Relaxed surfaces of MgZnNiTi3O9 (P3)

Miller indices refer to the conventional cell with roughly a = 5.1 Å, c = 14.1 Å. A slab's termination, or an adsorbate's site, needn't be the most stable one. Unless it was free, the lattice is the bulk crystal's, which may come from another functional.

A (10-12) slab (4 Mg, 4 Ni, 36 O, 12 Ti and 4 Zn atoms), relaxed in r2SCAN+U with the first 24 atoms held:
60
Lattice="5.0579 0 0 0 16.3972 0 0 0 20.8061" pbc="T T F"
Ni 2.529 0.442 8.047
Ti 0 3.215 8.072
Zn 2.529 6.008 8.11
Ti 0 8.685 8.075
Ni 2.529 11.382 8.052
Ti 0 14.165 8.084
O 3.377 3.986 8.361
O 3.377 9.467 8.379
O 3.374 14.929 8.371
O 4.348 1.297 8.489
O 4.359 6.777 8.505
O 4.348 12.237 8.493
O 0.695 3.074 9.804
O 0.701 8.56 9.814
O 0.699 14.017 9.813
O 1.691 0.389 9.926
O 1.681 5.869 9.942
O 1.692 11.328 9.931
Ti 0 1.145 10.218
Zn 2.529 3.808 10.174
Ti 0 6.635 10.234
Mg 2.529 9.377 10.24
Ti 0 12.076 10.218
Mg 2.529 14.83 10.231
O 3.212 5.311 6.118
O 3.209 16.238 6.145
O 3.217 10.783 6.151
O 4.117 2.675 6.275
O 4.128 8.142 6.282
O 4.129 13.611 6.278
Mg 4.925 0.811 6.596
Ti 2.654 3.646 6.629
Zn 4.9 6.223 6.568
Ti 2.66 9.113 6.636
Mg 4.935 11.745 6.609
Ti 2.661 14.565 6.635
O 1.474 2.107 7.18
O 1.481 7.586 7.195
O 1.476 13.039 7.19
O 0.906 4.666 7.3
O 0.923 10.14 7.322
O 0.917 15.606 7.322
O 4.148 5.191 11.004
O 4.138 10.643 10.977
O 4.129 16.108 10.975
O 3.573 2.278 11.107
O 3.593 7.746 11.108
O 3.59 13.208 11.103
Ti 2.387 0.744 11.69
Zn 0.14 3.609 11.736
Ti 2.41 6.191 11.68
Ni 0.128 9.029 11.68
Ti 2.399 11.691 11.691
Ni 0.117 14.491 11.672
O 0.919 1.716 12.02
O 0.958 7.201 12.019
O 0.939 12.67 12.023
O 1.81 10.031 12.129
O 1.805 15.481 12.123
O 1.824 4.552 12.188

A (10-12) slab (4 Mg, 4 Ni, 36 O, 12 Ti and 4 Zn atoms), relaxed in r2SCAN+U with the first 18 atoms held:
60
Lattice="5.0579 0 0 0 16.3972 0 0 0 20.8061" pbc="T T F"
O 1.824 4.552 6.118
O 1.81 10.031 6.177
O 1.805 15.481 6.183
O 0.919 1.716 6.286
O 0.958 7.201 6.287
O 0.939 12.67 6.283
Ti 2.387 0.744 6.617
Zn 0.14 3.609 6.57
Ti 2.41 6.191 6.626
Ni 0.128 9.029 6.626
Ti 2.399 11.691 6.615
Ni 0.117 14.491 6.634
O 3.573 2.278 7.199
O 3.593 7.746 7.199
O 3.59 13.208 7.203
O 4.148 5.191 7.302
O 4.138 10.643 7.329
O 4.129 16.108 7.331
Ti 5.01 6.666 8.023
Mg 2.604 9.313 8.006
Ti 5.003 12.111 8.046
Mg 2.602 14.77 8.012
Ti 5.002 1.184 8.051
Zn 2.601 3.758 8.054
O 1.721 0.462 8.398
O 1.723 5.939 8.397
O 1.728 11.4 8.397
O 0.764 8.596 8.546
O 0.761 14.054 8.537
O 0.77 3.105 8.561
O 4.343 1.295 9.781
O 4.346 6.781 9.754
O 4.344 12.234 9.777
O 3.431 3.947 9.887
O 3.4 9.438 9.895
O 3.411 14.898 9.885
Ni 2.504 0.535 10.301
Ti 0.144 3.198 10.301
Zn 2.485 6.136 10.276
Ti 0.127 8.663 10.293
Ni 2.504 11.468 10.294
Ti 0.144 14.137 10.282
O 0.973 4.697 11.04
O 0.965 10.167 11.024
O 0.971 15.631 11.021
O 1.518 13.046 11.144
O 1.523 2.113 11.159
O 1.506 7.608 11.18
Ti 2.755 3.69 11.607
Ti 2.744 9.17 11.632
Ti 2.756 14.613 11.612
Mg 4.941 0.811 11.71
Zn 4.919 6.234 11.737
Mg 4.945 11.749 11.701
O 4.186 2.687 12.03
O 4.176 8.154 12.028
O 4.195 13.623 12.024
O 3.26 5.344 12.174
O 3.255 10.823 12.162
O 3.255 16.27 12.155

A (10-12) slab with H added as an adsorbate (1 H, 4 Mg, 4 Ni, 36 O, 12 Ti and 4 Zn atoms, net moment 1 μB), relaxed in r2SCAN+U with the first 18 atoms held:
61
Lattice="5.0579 0 0 0 16.3972 0 0 0 20.8061" pbc="T T F"
O 1.824 4.552 6.118
O 1.81 10.031 6.177
O 1.805 15.481 6.183
O 0.919 1.716 6.286
O 0.958 7.201 6.287
O 0.939 12.67 6.283
Ti 2.387 0.744 6.617
Zn 0.14 3.609 6.57
Ti 2.41 6.191 6.626
Ni 0.128 9.029 6.626
Ti 2.399 11.691 6.615
Ni 0.117 14.491 6.634
O 3.573 2.278 7.199
O 3.593 7.746 7.199
O 3.59 13.208 7.203
O 4.148 5.191 7.302
O 4.138 10.643 7.329
O 4.129 16.108 7.331
Ti 5 6.662 8.012
Mg 2.616 9.323 8.011
Ti 5.007 12.114 8.044
Mg 2.608 14.779 8.01
Ti 5.005 1.197 8.072
Zn 2.585 3.725 8.071
O 1.72 0.456 8.405
O 1.701 5.93 8.373
O 1.736 11.392 8.401
O 0.761 3.106 8.549
O 0.769 14.045 8.54
O 0.782 8.586 8.555
O 4.316 1.303 9.785
O 4.37 6.755 9.777
O 4.363 12.219 9.78
O 3.461 9.425 9.898
O 3.421 14.881 9.889
O 3.329 4.088 9.953
Zn 2.468 6.077 10.172
Ni 2.512 0.503 10.302
Ti 0.132 3.228 10.328
Ti 0.187 8.62 10.306
Ni 2.53 11.47 10.292
Ti 0.155 14.136 10.286
O 1.013 10.134 11.045
O 0.981 15.623 11.025
O 1.534 13.031 11.147
O 1.567 2.061 11.238
O 1.602 7.584 11.165
O 1.052 4.792 11.256
Ti 2.643 3.574 11.589
Ti 2.8 9.169 11.617
Ti 2.772 14.6 11.622
Mg 4.942 0.831 11.704
Mg 4.987 11.74 11.696
Zn 4.908 6.212 11.769
O 4.182 2.721 12.033
O 4.212 13.605 12.024
O 4.214 8.103 12.052
O 3.306 10.81 12.168
O 3.281 16.249 12.163
O 3.363 5.265 12.585
H 2.718 5.932 12.844

A (10-12) slab with H added as an adsorbate (1 H, 4 Mg, 4 Ni, 36 O, 12 Ti and 4 Zn atoms, net moment 1 μB), relaxed in r2SCAN+U with the first 18 atoms held:
61
Lattice="5.0579 0 0 0 16.3972 0 0 0 20.8061" pbc="T T F"
O 1.824 4.552 6.118
O 1.81 10.031 6.177
O 1.805 15.481 6.183
O 0.919 1.716 6.286
O 0.958 7.201 6.287
O 0.939 12.67 6.283
Ti 2.387 0.744 6.617
Zn 0.14 3.609 6.57
Ti 2.41 6.191 6.626
Ni 0.128 9.029 6.626
Ti 2.399 11.691 6.615
Ni 0.117 14.491 6.634
O 3.573 2.278 7.199
O 3.593 7.746 7.199
O 3.59 13.208 7.203
O 4.148 5.191 7.302
O 4.138 10.643 7.329
O 4.129 16.108 7.331
Ti 5.014 6.66 7.999
Mg 2.617 9.316 8
Ti 5.006 12.112 8.041
Mg 2.6 14.771 8.006
Ti 4.998 1.194 8.064
Zn 2.596 3.728 8.129
O 1.707 0.451 8.393
O 1.718 5.934 8.385
O 1.733 11.397 8.398
O 0.783 8.602 8.54
O 0.761 14.043 8.536
O 0.749 3.104 8.591
O 4.279 1.318 9.774
O 4.384 6.785 9.753
O 4.349 12.216 9.775
O 3.443 9.425 9.886
O 3.406 14.88 9.882
O 3.414 4.062 9.964
Zn 2.547 6.006 10.228
Ni 2.47 0.508 10.287
Ti 0.035 3.225 10.328
Ti 0.163 8.64 10.278
Ni 2.515 11.464 10.289
Ti 0.135 14.119 10.279
O 1 10.139 11.026
O 0.957 15.605 11.013
O 1.45 2.017 11.137
O 0.998 4.662 11.113
O 1.517 13.023 11.145
O 1.573 7.556 11.164
Ti 2.783 9.163 11.611
Ti 2.749 14.593 11.61
Mg 4.918 0.794 11.693
Zn 5.03 6.249 11.671
Mg 4.968 11.734 11.694
Ti 2.604 3.478 11.765
O 4.214 8.151 12.044
O 4.192 13.604 12.021
O 4.213 2.668 12.068
O 3.282 10.809 12.16
O 3.238 16.246 12.159
O 3.368 5.432 12.311
H 2.911 6.046 12.891

A (10-12) slab with H added as an adsorbate (1 H, 4 Mg, 4 Ni, 36 O, 12 Ti and 4 Zn atoms, net moment 1 μB), relaxed in r2SCAN+U with the first 18 atoms held:
61
Lattice="5.0579 0 0 0 16.3972 0 0 0 20.8061" pbc="T T F"
O 3.212 5.311 6.118
O 3.209 16.238 6.145
O 3.217 10.783 6.151
O 4.117 2.675 6.275
O 4.128 8.142 6.282
O 4.129 13.611 6.278
Mg 4.925 0.811 6.596
Ti 2.654 3.646 6.629
Zn 4.9 6.223 6.568
Ti 2.66 9.113 6.636
Mg 4.935 11.745 6.609
Ti 2.661 14.565 6.635
O 1.474 2.107 7.18
O 1.481 7.586 7.195
O 1.476 13.039 7.19
O 0.906 4.666 7.3
O 0.923 10.14 7.322
O 0.917 15.606 7.322
Ni 2.449 0.484 8.002
Ti 0.062 3.19 8.022
Zn 2.466 6.097 8.049
Ni 2.461 11.416 8.004
Ti 0.054 14.129 8.044
Ti 0.051 8.638 8.058
O 3.362 3.935 8.369
O 3.334 9.412 8.404
O 3.326 14.88 8.401
O 4.262 1.295 8.545
O 4.28 12.228 8.539
O 4.291 6.762 8.551
O 0.688 3.116 9.772
O 0.727 8.568 9.773
O 0.686 14.054 9.774
O 1.591 0.465 9.888
O 1.647 11.391 9.891
O 1.74 5.774 9.954
Zn 2.584 3.747 10.156
Ti 4.864 1.216 10.295
Ti 4.934 6.626 10.336
Mg 2.555 9.286 10.297
Ti 4.908 12.103 10.288
Mg 2.543 14.715 10.292
O 4.069 10.623 11.013
O 4.027 16.118 11.025
O 3.457 2.282 11.165
O 3.507 7.779 11.243
O 3.539 13.205 11.158
O 4.027 5.072 11.26
Ti 2.244 0.704 11.618
Ti 2.433 6.258 11.598
Ti 2.292 11.653 11.64
Ni 0.109 9.008 11.674
Ni 0.064 14.496 11.661
Zn 0.139 3.628 11.774
O 0.906 7.163 12.025
O 0.866 12.675 12.024
O 0.828 1.764 12.055
O 1.74 10.008 12.121
O 1.713 15.459 12.116
O 1.696 4.597 12.587
H 2.333 3.926 12.859

A (10-12) slab with H added as an adsorbate (1 H, 4 Mg, 4 Ni, 36 O, 12 Ti and 4 Zn atoms, net moment 1 μB), relaxed in r2SCAN+U with the first 18 atoms held:
61
Lattice="5.0579 0 0 0 16.3972 0 0 0 20.8061" pbc="T T F"
O 3.212 5.311 6.118
O 3.209 16.238 6.145
O 3.217 10.783 6.151
O 4.117 2.675 6.275
O 4.128 8.142 6.282
O 4.129 13.611 6.278
Mg 4.925 0.811 6.596
Ti 2.654 3.646 6.629
Zn 4.9 6.223 6.568
Ti 2.66 9.113 6.636
Mg 4.935 11.745 6.609
Ti 2.661 14.565 6.635
O 1.474 2.107 7.18
O 1.481 7.586 7.195
O 1.476 13.039 7.19
O 0.906 4.666 7.3
O 0.923 10.14 7.322
O 0.917 15.606 7.322
Ni 2.458 0.508 7.995
Ti 0.045 3.203 8.025
Ti 0.049 8.632 8.046
Ni 2.464 11.392 7.993
Ti 0.06 14.133 8.039
Zn 2.461 6.095 8.072
O 3.335 3.92 8.397
O 3.324 9.44 8.401
O 3.339 14.864 8.396
O 4.276 1.273 8.53
O 4.275 6.794 8.599
O 4.283 12.206 8.558
O 0.696 3.079 9.749
O 0.754 8.551 9.712
O 0.709 14.014 9.776
O 1.65 0.441 9.889
O 1.623 5.916 9.901
O 1.671 11.339 9.951
Ti 4.917 1.195 10.272
Zn 2.551 3.722 10.258
Mg 2.535 9.264 10.263
Ti 4.932 12.076 10.281
Mg 2.556 14.784 10.272
Ti 4.933 6.797 10.39
O 4.079 16.089 11.001
O 4.1 5.223 11.072
O 4.051 10.667 11.073
O 3.536 2.258 11.164
O 3.482 7.775 11.216
O 3.53 13.216 11.155
Ti 2.289 0.73 11.641
Ti 2.318 6.125 11.608
Ti 2.369 11.771 11.615
Zn 0.107 3.654 11.714
Ni 0.11 14.527 11.655
Ni 5.041 9.008 11.902
O 0.853 1.718 12.026
O 0.895 12.679 12.034
O 0.915 7.182 12.077
O 1.77 15.451 12.113
O 1.8 4.472 12.162
O 1.772 10.006 12.307
H 2.339 9.405 12.803

A (10-12) slab with H added as an adsorbate (1 H, 4 Mg, 4 Ni, 36 O, 12 Ti and 4 Zn atoms, net moment 1 μB), relaxed in r2SCAN+U with the first 18 atoms held:
61
Lattice="5.0579 0 0 0 16.3972 0 0 0 20.8061" pbc="T T F"
O 3.212 5.311 6.118
O 3.209 16.238 6.145
O 3.217 10.783 6.151
O 4.117 2.675 6.275
O 4.128 8.142 6.282
O 4.129 13.611 6.278
Mg 4.925 0.811 6.596
Ti 2.654 3.646 6.629
Zn 4.9 6.223 6.568
Ti 2.66 9.113 6.636
Mg 4.935 11.745 6.609
Ti 2.661 14.565 6.635
O 1.474 2.107 7.18
O 1.481 7.586 7.195
O 1.476 13.039 7.19
O 0.906 4.666 7.3
O 0.923 10.14 7.322
O 0.917 15.606 7.322
Ni 2.479 0.507 7.998
Ti 0.05 3.169 8.049
Zn 2.45 6.054 8.025
Ti 0.052 8.646 8.039
Ni 2.453 11.416 8.004
Ti 0.057 14.139 8.038
O 3.346 3.941 8.392
O 3.33 9.412 8.4
O 3.34 14.869 8.394
O 4.285 1.296 8.521
O 4.268 12.219 8.537
O 4.28 6.77 8.57
O 0.745 3.095 9.755
O 0.698 8.586 9.769
O 0.667 14.051 9.788
O 1.745 0.362 9.915
O 1.642 5.92 9.896
O 1.607 11.389 9.88
Zn 2.572 3.759 10.235
Ti 4.936 1.177 10.308
Ti 4.922 6.645 10.316
Mg 2.557 9.237 10.296
Ti 4.88 12.114 10.278
Mg 2.537 14.772 10.253
O 4.083 5.163 11.042
O 4.042 10.63 11.007
O 3.551 7.738 11.176
O 3.484 13.204 11.157
O 4.004 16.032 11.219
O 3.525 2.345 11.252
Ti 2.435 0.835 11.55
Ti 2.315 6.155 11.632
Ti 2.264 11.63 11.615
Ni 0.086 9.022 11.663
Ni 0.016 14.45 11.679
Zn 0.154 3.572 11.751
O 0.892 1.674 12.041
O 0.894 7.205 12.02
O 1.736 9.985 12.111
O 0.846 12.659 12.052
O 1.761 4.547 12.21
O 1.669 15.395 12.266
H 2.192 14.814 12.826

A (10-12) slab with H added as an adsorbate (1 H, 4 Mg, 4 Ni, 36 O, 12 Ti and 4 Zn atoms, net moment 1 μB), relaxed in r2SCAN+U with the first 18 atoms held:
61
Lattice="5.0579 0 0 0 16.3972 0 0 0 20.8061" pbc="T T F"
O 3.212 5.311 6.118
O 3.209 16.238 6.145
O 3.217 10.783 6.151
O 4.117 2.675 6.275
O 4.128 8.142 6.282
O 4.129 13.611 6.278
Mg 4.925 0.811 6.596
Ti 2.654 3.646 6.629
Zn 4.9 6.223 6.568
Ti 2.66 9.113 6.636
Mg 4.935 11.745 6.609
Ti 2.661 14.565 6.635
O 1.474 2.107 7.18
O 1.481 7.586 7.195
O 1.476 13.039 7.19
O 0.906 4.666 7.3
O 0.923 10.14 7.322
O 0.917 15.606 7.322
Ni 2.46 0.463 7.984
Ti 0.056 3.188 8.029
Zn 2.46 6.091 8.029
Ti 0.053 8.665 8.038
Ni 2.463 11.446 8.027
Ti 0.049 14.119 8.048
O 3.344 3.918 8.393
O 3.336 9.401 8.399
O 3.32 14.902 8.399
O 4.277 1.27 8.556
O 4.292 6.753 8.562
O 4.269 12.241 8.56
O 0.736 14.005 9.709
O 0.714 3.064 9.76
O 0.706 8.572 9.769
O 1.652 5.912 9.886
O 1.635 11.378 9.902
O 1.654 0.397 9.952
Zn 2.568 3.771 10.242
Ti 4.916 1.146 10.284
Ti 4.932 6.675 10.308
Mg 2.567 9.296 10.297
Ti 4.912 12.218 10.343
Mg 2.519 14.718 10.251
O 4.11 5.162 11.035
O 4.082 10.663 11.024
O 4.028 16.124 11.074
O 3.513 2.266 11.167
O 3.546 7.736 11.153
O 3.478 13.228 11.196
Ti 2.346 0.82 11.617
Ti 2.327 6.179 11.616
Ti 2.288 11.636 11.636
Zn 0.162 3.639 11.72
Ni 0.103 9.066 11.663
Ni 5.019 14.479 11.883
O 0.867 1.733 12.036
O 0.898 7.194 12.017
O 1.769 9.964 12.121
O 0.877 12.661 12.072
O 1.82 4.523 12.17
O 1.756 15.459 12.318
H 2.324 14.844 12.798

A (10-12) slab with H added as an adsorbate (1 H, 4 Mg, 4 Ni, 36 O, 12 Ti and 4 Zn atoms, net moment 1 μB), relaxed in r2SCAN+U with the first 18 atoms held:
61
Lattice="5.0579 0 0 0 16.3972 0 0 0 20.8061" pbc="T T F"
O 1.824 4.552 6.118
O 1.81 10.031 6.177
O 1.805 15.481 6.183
O 0.919 1.716 6.286
O 0.958 7.201 6.287
O 0.939 12.67 6.283
Ti 2.387 0.744 6.617
Zn 0.14 3.609 6.57
Ti 2.41 6.191 6.626
Ni 0.128 9.029 6.626
Ti 2.399 11.691 6.615
Ni 0.117 14.491 6.634
O 3.573 2.278 7.199
O 3.593 7.746 7.199
O 3.59 13.208 7.203
O 4.148 5.191 7.302
O 4.138 10.643 7.329
O 4.129 16.108 7.331
Ti 5.009 1.176 8.031
Zn 2.614 3.768 8.045
Ti 5.013 6.669 8.02
Mg 2.598 9.316 7.999
Ti 4.999 12.122 8.055
Mg 2.595 14.762 8.055
O 1.725 0.459 8.397
O 1.725 5.938 8.397
O 1.716 11.389 8.39
O 0.762 8.585 8.549
O 0.793 3.115 8.554
O 0.74 14.054 8.554
O 4.373 1.308 9.768
O 4.345 6.767 9.753
O 4.282 12.25 9.765
O 3.466 3.947 9.878
O 3.384 9.421 9.893
O 3.409 14.985 9.932
Ni 2.556 0.466 10.277
Ti 0.171 3.2 10.282
Zn 2.491 6.153 10.269
Ti 0.105 8.658 10.29
Ni 2.47 11.45 10.274
Ti 0.034 14.175 10.29
O 1.006 4.686 11.036
O 0.941 10.15 11.016
O 1.445 12.961 11.107
O 0.995 15.608 11.071
O 1.564 2.094 11.162
O 1.486 7.588 11.194
Mg 5.037 0.83 11.627
Ti 2.786 3.699 11.59
Ti 2.724 9.166 11.633
Zn 4.94 6.238 11.733
Mg 4.915 11.752 11.68
Ti 2.602 14.41 11.729
O 4.21 2.68 12.035
O 4.156 8.15 12.027
O 4.215 13.624 12.057
O 3.337 0.001 12.213
O 3.29 5.34 12.172
O 3.232 10.814 12.163
H 2.87 0.601 12.798

A (10-12) slab with H added as an adsorbate (1 H, 4 Mg, 4 Ni, 36 O, 12 Ti and 4 Zn atoms, net moment 1 μB), relaxed in r2SCAN+U with the first 18 atoms held:
61
Lattice="5.0579 0 0 0 16.3972 0 0 0 20.8061" pbc="T T F"
O 1.824 4.552 6.118
O 1.81 10.031 6.177
O 1.805 15.481 6.183
O 0.919 1.716 6.286
O 0.958 7.201 6.287
O 0.939 12.67 6.283
Ti 2.387 0.744 6.617
Zn 0.14 3.609 6.57
Ti 2.41 6.191 6.626
Ni 0.128 9.029 6.626
Ti 2.399 11.691 6.615
Ni 0.117 14.491 6.634
O 3.573 2.278 7.199
O 3.593 7.746 7.199
O 3.59 13.208 7.203
O 4.148 5.191 7.302
O 4.138 10.643 7.329
O 4.129 16.108 7.331
Ti 5.001 1.175 8.043
Zn 2.611 3.771 8.045
Ti 5.012 6.672 8.021
Mg 2.605 9.325 7.999
Mg 2.583 14.752 8.008
Ti 5.004 12.128 8.062
O 1.715 0.465 8.4
O 1.725 5.936 8.399
O 1.727 11.386 8.399
O 0.758 14.036 8.521
O 0.786 3.11 8.567
O 0.767 8.587 8.551
O 4.369 1.289 9.791
O 4.352 6.775 9.755
O 4.313 12.227 9.777
O 3.46 3.945 9.883
O 3.393 9.423 9.902
O 3.324 14.984 9.904
Ni 2.522 0.509 10.281
Ti 0.165 3.199 10.294
Zn 2.494 6.164 10.263
Ti 0.123 8.671 10.294
Ni 2.509 11.426 10.284
Ti 0.115 14.154 10.297
O 0.995 4.692 11.04
O 0.961 10.161 11.031
O 1.557 2.113 11.19
O 1.499 7.597 11.192
O 1.55 12.974 11.207
O 1.048 15.685 11.232
Ti 2.626 14.474 11.529
Ti 2.778 3.713 11.598
Ti 2.742 9.165 11.648
Mg 5.013 0.848 11.69
Zn 4.94 6.246 11.733
Mg 4.931 11.774 11.697
O 4.194 2.685 12.049
O 4.174 8.146 12.033
O 4.173 13.662 12.034
O 3.283 5.354 12.173
O 3.267 10.804 12.174
O 3.356 16.326 12.306
H 2.764 0.519 12.78

A (10-12) slab with H added as an adsorbate (1 H, 4 Mg, 4 Ni, 36 O, 12 Ti and 4 Zn atoms, net moment 1 μB), relaxed in r2SCAN+U with the first 18 atoms held:
61
Lattice="5.0579 0 0 0 16.3972 0 0 0 20.8061" pbc="T T F"
O 1.824 4.552 6.118
O 1.81 10.031 6.177
O 1.805 15.481 6.183
O 0.919 1.716 6.286
O 0.958 7.201 6.287
O 0.939 12.67 6.283
Ti 2.387 0.744 6.617
Zn 0.14 3.609 6.57
Ti 2.41 6.191 6.626
Ni 0.128 9.029 6.626
Ti 2.399 11.691 6.615
Ni 0.117 14.491 6.634
O 3.573 2.278 7.199
O 3.593 7.746 7.199
O 3.59 13.208 7.203
O 4.148 5.191 7.302
O 4.138 10.643 7.329
O 4.129 16.108 7.331
Zn 2.602 3.777 8.041
Ti 5.01 6.682 8.041
Mg 2.588 9.296 8.007
Ti 5.003 12.104 8.04
Mg 2.609 14.778 8.005
Ti 5.002 1.193 8.051
O 1.722 0.458 8.4
O 1.717 5.918 8.396
O 1.723 11.402 8.4
O 0.766 8.58 8.522
O 0.772 14.06 8.542
O 0.774 3.094 8.567
O 4.346 1.289 9.782
O 4.316 6.773 9.755
O 4.364 12.234 9.786
O 3.427 3.94 9.897
O 3.323 9.526 9.925
O 3.434 14.9 9.884
Zn 2.488 6.074 10.249
Ni 2.51 0.556 10.293
Ti 0.146 3.206 10.304
Ti 0.117 8.681 10.305
Ni 2.514 11.439 10.283
Ti 0.154 14.142 10.272
O 0.975 4.694 11.043
O 0.985 15.629 11.024
O 1.524 2.107 11.166
O 1.547 7.53 11.245
O 1.046 10.228 11.236
O 1.541 13.053 11.17
Ti 2.76 3.684 11.625
Ti 2.625 9.028 11.559
Ti 2.768 14.638 11.606
Mg 4.958 0.822 11.706
Zn 4.901 6.265 11.737
Mg 5.012 11.783 11.678
O 4.194 2.678 12.034
O 4.167 8.194 12.042
O 4.19 13.619 12.04
O 3.279 5.32 12.195
O 3.272 16.279 12.161
O 3.362 10.868 12.325
H 2.79 11.452 12.828

A (10-12) slab with H added as an adsorbate (1 H, 4 Mg, 4 Ni, 36 O, 12 Ti and 4 Zn atoms, net moment 1 μB), relaxed in r2SCAN+U with the first 18 atoms held:
61
Lattice="5.0579 0 0 0 16.3972 0 0 0 20.8061" pbc="T T F"
O 3.212 5.311 6.118
O 3.209 16.238 6.145
O 3.217 10.783 6.151
O 4.117 2.675 6.275
O 4.128 8.142 6.282
O 4.129 13.611 6.278
Mg 4.925 0.811 6.596
Ti 2.654 3.646 6.629
Zn 4.9 6.223 6.568
Ti 2.66 9.113 6.636
Mg 4.935 11.745 6.609
Ti 2.661 14.565 6.635
O 1.474 2.107 7.18
O 1.481 7.586 7.195
O 1.476 13.039 7.19
O 0.906 4.666 7.3
O 0.923 10.14 7.322
O 0.917 15.606 7.322
Ni 2.463 0.488 7.993
Ti 0.047 3.186 8.027
Zn 2.436 6.062 8.029
Ti 0.049 8.658 8.027
Ni 2.469 11.436 8.039
Ti 0.06 14.12 8.056
O 3.335 3.927 8.394
O 3.336 9.41 8.395
O 3.348 14.884 8.391
O 4.283 1.293 8.539
O 4.262 6.757 8.555
O 4.309 12.22 8.553
O 0.707 3.102 9.751
O 0.676 8.573 9.768
O 0.761 14.025 9.762
O 1.667 0.456 9.89
O 1.585 5.919 9.874
O 1.664 11.291 9.946
Zn 2.558 3.672 10.249
Ti 4.944 1.183 10.279
Ti 4.877 6.664 10.297
Mg 2.513 9.368 10.273
Ti 5.021 12.07 10.298
Mg 2.593 14.743 10.27
O 4.041 5.178 11.037
O 4.093 16.106 11
O 3.481 7.762 11.147
O 4.071 10.638 11.065
O 3.626 13.275 11.12
O 3.567 2.279 11.195
Ti 2.318 0.704 11.642
Ti 2.27 6.138 11.586
Ni 0.019 8.991 11.629
Ni 0.129 14.493 11.65
Zn 0.099 3.6 11.735
Ti 2.46 11.832 11.749
O 0.883 1.716 12.027
O 0.849 7.186 12.031
O 0.868 12.666 12.051
O 1.789 15.453 12.118
O 1.741 4.524 12.176
O 1.694 9.878 12.212
H 2.086 9.313 12.882

A (10-12) slab with H added as an adsorbate (1 H, 4 Mg, 4 Ni, 36 O, 12 Ti and 4 Zn atoms, net moment 1 μB), relaxed in r2SCAN+U with the first 18 atoms held:
61
Lattice="5.0579 0 0 0 16.3972 0 0 0 20.8061" pbc="T T F"
O 3.212 5.311 6.118
O 3.209 16.238 6.145
O 3.217 10.783 6.151
O 4.117 2.675 6.275
O 4.128 8.142 6.282
O 4.129 13.611 6.278
Mg 4.925 0.811 6.596
Ti 2.654 3.646 6.629
Zn 4.9 6.223 6.568
Ti 2.66 9.113 6.636
Mg 4.935 11.745 6.609
Ti 2.661 14.565 6.635
O 1.474 2.107 7.18
O 1.481 7.586 7.195
O 1.476 13.039 7.19
O 0.906 4.666 7.3
O 0.923 10.14 7.322
O 0.917 15.606 7.322
Ni 2.469 0.502 8.03
Ti 0.053 3.177 8.042
Zn 2.456 6.063 8.027
Ti 0.051 8.648 8.038
Ni 2.452 11.418 8.002
Ti 0.054 14.137 8.029
O 3.352 3.937 8.386
O 3.33 9.412 8.4
O 3.336 14.875 8.393
O 4.265 12.217 8.528
O 4.303 1.284 8.56
O 4.285 6.773 8.564
O 0.767 3.068 9.744
O 0.697 8.598 9.768
O 0.678 14.033 9.767
O 1.673 0.358 9.946
O 1.642 5.926 9.881
O 1.608 11.389 9.875
Zn 2.594 3.706 10.233
Ti 5.045 1.142 10.295
Ti 4.93 6.663 10.315
Mg 2.556 9.248 10.297
Ti 4.879 12.117 10.267
Mg 2.52 14.829 10.262
O 4.091 5.183 11.035
O 4.041 10.639 11.008
O 3.49 13.228 11.136
O 4.078 16.107 11.063
O 3.643 2.356 11.172
O 3.554 7.748 11.172
Ti 2.325 6.149 11.608
Ti 2.265 11.645 11.605
Ni 0.02 14.458 11.623
Zn 0.145 3.594 11.743
Ni 0.09 9.032 11.665
Ti 2.474 0.885 11.763
O 0.907 7.207 12.011
O 0.838 12.663 12.042
O 0.875 1.703 12.059
O 1.737 10.003 12.112
O 1.779 4.534 12.185
O 1.706 15.33 12.204
H 2.09 14.755 12.869

A (10-12) slab (4 Mg, 4 Ni, 36 O, 12 Ti and 4 Zn atoms), relaxed in r2SCAN+U with the first 18 atoms held:
60
Lattice="5.0579 0 0 0 16.3972 0 0 0 20.8061" pbc="T T F"
O 3.212 5.311 6.118
O 3.209 16.238 6.145
O 3.217 10.783 6.151
O 4.117 2.675 6.275
O 4.128 8.142 6.282
O 4.129 13.611 6.278
Mg 4.925 0.811 6.596
Ti 2.654 3.646 6.629
Zn 4.9 6.223 6.568
Ti 2.66 9.113 6.636
Mg 4.935 11.745 6.609
Ti 2.661 14.565 6.635
O 1.474 2.107 7.18
O 1.481 7.586 7.195
O 1.476 13.039 7.19
O 0.906 4.666 7.3
O 0.923 10.14 7.322
O 0.917 15.606 7.322
Ni 2.459 0.491 8
Ti 0.049 3.187 8.03
Zn 2.457 6.068 8.032
Ti 0.055 8.651 8.04
Ni 2.465 11.424 8.008
Ti 0.056 14.13 8.043
O 3.338 3.925 8.394
O 3.335 9.408 8.399
O 3.333 14.873 8.397
O 4.279 1.283 8.537
O 4.285 12.221 8.536
O 4.288 6.763 8.564
O 0.709 3.088 9.751
O 0.707 8.583 9.769
O 0.702 14.042 9.768
O 1.65 0.446 9.89
O 1.645 5.92 9.881
O 1.655 11.384 9.887
Ti 4.923 1.173 10.28
Zn 2.565 3.686 10.255
Ti 4.93 6.654 10.313
Mg 2.568 9.256 10.301
Ti 4.918 12.102 10.284
Mg 2.564 14.717 10.289
O 4.095 5.161 11.041
O 4.08 10.619 11.01
O 4.074 16.085 11.007
O 3.551 2.257 11.182
O 3.558 7.732 11.167
O 3.553 13.194 11.152
Ti 2.299 0.696 11.639
Ti 2.326 6.142 11.609
Ti 2.305 11.646 11.633
Zn 0.128 3.597 11.737
Ni 0.113 9.025 11.67
Ni 0.099 14.487 11.662
O 0.868 1.711 12.03
O 0.91 7.191 12.017
O 0.88 12.664 12.024
O 1.763 9.995 12.114
O 1.76 15.442 12.113
O 1.786 4.512 12.164
